Relaxed crystal structures

Rb2O (P4/nmm), relaxed in r2SCAN:
{"group": "P4/nmm", "origin": 2, "cell": {"a": 4.67, "c": 6.864}, "sites": [["Rb", "2c", 0.25, 0.25, 0.389], ["Rb", "2a", 0.75, 0.25, 0], ["O", "2c", 0.25, 0.25, 0.7667]]}

RbCaN (P4/nmm), relaxed in r2SCAN:
{"group": "P4/nmm", "origin": 2, "cell": {"a": 4.477, "c": 6.586}, "sites": [["Rb", "2c", 0.25, 0.25, 0.3999], ["Ca", "2a", 0.75, 0.25, 0], ["N", "2c", 0.25, 0.25, 0.8465]]}

RbCuSe (P4/nmm), relaxed in r2SCAN:
{"group": "P4/nmm", "origin": 2, "cell": {"a": 4.379, "c": 7.769}, "sites": [["Rb", "2c", 0.25, 0.25, 0.3368], ["Cu", "2a", 0.75, 0.25, 0], ["Se", "2c", 0.25, 0.25, 0.8284]]}
